Relaxed crystal structures

Tb6InSi2 (Immm), relaxed in r2SCAN:
{"group": "Immm", "cell": {"a": 9.523, "b": 9.733, "c": 10.328}, "sites": [["Tb", "8l", 0, 0.2038, 0.2397], ["Tb", "8m", 0.2963, 0, 0.3203], ["Tb", "8n", 0.2763, 0.1839, 0], ["In", "2a", 0, 0, 0], ["In", "2c", 0.5, 0.5, 0], ["Si", "4g", 0, 0.3701, 0], ["Si", "4j", 0.5, 0, 0.1151]]}

TbTiSi (P4/nmm), relaxed in r2SCAN:
{"group": "P4/nmm", "origin": 1, "cell": {"a": 4.021, "c": 7.705}, "sites": [["Tb", "2c", 0, 0.5, 0.6512], ["Ti", "2a", 0, 0, 0], ["Si", "2c", 0, 0.5, 0.2347]]}

TbFeSi (P4/nmm), relaxed in r2SCAN:
{"group": "P4/nmm", "origin": 1, "cell": {"a": 4.075, "c": 6.591}, "sites": [["Tb", "2c", 0, 0.5, 0.6768], ["Fe", "2a", 0, 0, 0], ["Si", "2c", 0, 0.5, 0.1958]]}

TbFeSi (P4/nmm), relaxed in PBEsol:
{"group": "P4/nmm", "origin": 1, "cell": {"a": 3.987, "c": 6.489}, "sites": [["Tb", "2c", 0, 0.5, 0.6837], ["Fe", "2a", 0, 0, 0], ["Si", "2c", 0, 0.5, 0.1769]]}

TbMnSi (P4/nmm), relaxed in r2SCAN:
{"group": "P4/nmm", "origin": 1, "cell": {"a": 4.027, "c": 7.17}, "sites": [["Tb", "2c", 0, 0.5, 0.6536], ["Mn", "2a", 0, 0, 0], ["Si", "2c", 0, 0.5, 0.2196]]}

TbMoSi (P4/nmm), relaxed in r2SCAN:
{"group": "P4/nmm", "origin": 1, "cell": {"a": 3.897, "c": 7.706}, "sites": [["Tb", "2c", 0, 0.5, 0.6454], ["Mo", "2a", 0, 0, 0], ["Si", "2c", 0, 0.5, 0.2275]]}

TbMoSi (Pmmn), relaxed in r2SCAN:
{"group": "Pmmn", "origin": 1, "cell": {"a": 3.645, "b": 4.182, "c": 7.675}, "sites": [["Tb", "2b", 0, 0.5, 0.648], ["Mo", "2a", 0, 0, 0.0091], ["Si", "2b", 0, 0.5, 0.2251]]}

TbCrSi (P4/nmm), relaxed in r2SCAN:
{"group": "P4/nmm", "origin": 1, "cell": {"a": 4.094, "c": 7.102}, "sites": [["Tb", "2c", 0, 0.5, 0.6682], ["Cr", "2a", 0, 0, 0], ["Si", "2c", 0, 0.5, 0.2264]]}

TbCrSi (P4/nmm), relaxed in PBEsol:
{"group": "P4/nmm", "origin": 1, "cell": {"a": 3.84, "c": 7.337}, "sites": [["Tb", "2c", 0, 0.5, 0.6565], ["Cr", "2a", 0, 0, 0], ["Si", "2c", 0, 0.5, 0.2105]]}

TbMoSi (Pmmn), relaxed in PBEsol:
{"group": "Pmmn", "origin": 1, "cell": {"a": 3.594, "b": 4.136, "c": 7.622}, "sites": [["Tb", "2b", 0, 0.5, 0.6458], ["Mo", "2a", 0, 0, 0.0098], ["Si", "2b", 0, 0.5, 0.2288]]}

Tb2MoSi2 (C2/m), relaxed in r2SCAN:
{"group": "C2/m", "cell": {"a": 11.502, "b": 3.997, "c": 10.267, "beta": 119.17}, "sites": [["Tb", "4i", 0.9823, 0, 0.314], ["Tb", "4i", 0.1846, 0, 0.1129], ["Mo", "4i", 0.2765, 0, 0.622], ["Si", "4i", 0.3742, 0, 0.4464], ["Si", "4i", 0.5, 0, 0.1203]]}

TbVSi (P4/nmm), relaxed in r2SCAN:
{"group": "P4/nmm", "origin": 1, "cell": {"a": 3.858, "c": 7.694}, "sites": [["Tb", "2c", 0, 0.5, 0.6525], ["V", "2a", 0, 0, 0], ["Si", "2c", 0, 0.5, 0.2161]]}

TbCrSi (Pnma), relaxed in r2SCAN:
{"group": "Pnma", "cell": {"a": 7.073, "b": 4.272, "c": 7.807}, "sites": [["Tb", "4c", 0.011, 0.25, 0.6919], ["Cr", "4c", 0.1454, 0.25, 0.0638], ["Si", "4c", 0.2787, 0.25, 0.3905]]}

TbCrSi (P-62m), relaxed in r2SCAN:
{"group": "P-62m", "cell": {"a": 6.976, "c": 4.223}, "sites": [["Tb", "3g", 0.5785, 0, 0.5], ["Cr", "3f", 0.2338, 0, 0], ["Si", "2c", "1/3", "2/3", 0], ["Si", "1b", 0, 0, 0.5]]}
